Relaxed structures from a DFT study of gaseous Cu(NMe2)2; name: bis(dimethylamido)copper

They can include metastable forms and fragments. An ion may have rearranged or come apart. Learned potentials proposed many of the starting structures.

The neutral form of Cu(NMe2)2 (4 C, 1 Cu, 12 H and 2 N atoms, doublet), relaxed in ωB97X-D3(BJ):
19
pbc="F F F"
Cu 0 0 0
C 1.308 0.506 -2.489
N 1.124 0.847 -1.097
C 1.958 1.959 -0.699
H 2.36 0.225 -2.702
H 0.667 -0.341 -2.776
H 1.061 1.36 -3.151
H 1.807 2.206 0.362
H 1.735 2.866 -1.296
H 3.033 1.731 -0.847
C -1.309 -0.504 2.488
N -1.124 -0.847 1.096
C -1.957 -1.96 0.7
H -2.361 -0.224 2.7
H -0.669 0.343 2.774
H -1.062 -1.358 3.152
H -1.804 -2.208 -0.361
H -3.032 -1.734 0.846
H -1.733 -2.867 1.298

The cation of Cu(NMe2)2 (4 C, 1 Cu, 12 H and 2 N atoms, charge +1, singlet), relaxed in ωB97X-D3(BJ):
19
pbc="F F F"
Cu 0.001 -0.001 0
C 1.357 0.507 -2.527
N 1.179 0.879 -1.143
C 1.991 1.999 -0.725
H 2.392 0.149 -2.679
H 0.655 -0.284 -2.821
H 1.218 1.388 -3.179
H 1.895 2.18 0.353
H 1.672 2.905 -1.273
H 3.05 1.819 -0.981
C -1.346 -0.516 2.531
N -1.178 -0.88 1.143
C -2.001 -1.99 0.721
H -2.398 -0.233 2.716
H -0.69 0.319 2.806
H -1.125 -1.386 3.175
H -1.85 -2.217 -0.342
H -3.065 -1.756 0.901
H -1.757 -2.884 1.324

The anion of Cu(NMe2)2 (4 C, 1 Cu, 12 H and 2 N atoms, charge -1, singlet), relaxed in ωB97X-D3(BJ):
19
pbc="F F F"
Cu -0.088 0.076 -0.032
C 2.027 0.24 -2.018
N 1.024 0.929 -1.264
C 1.31 2.331 -1.213
H 3.062 0.336 -1.591
H 1.807 -0.84 -2.079
H 2.111 0.617 -3.072
H 0.533 2.874 -0.649
H 1.362 2.799 -2.231
H 2.293 2.576 -0.728
C -0.825 -1.295 2.424
N -1.256 -0.727 1.182
C -2.529 -1.263 0.802
H -1.546 -1.101 3.261
H 0.149 -0.877 2.734
H -0.703 -2.411 2.395
H -2.88 -0.818 -0.145
H -3.325 -1.071 1.569
H -2.527 -2.377 0.655
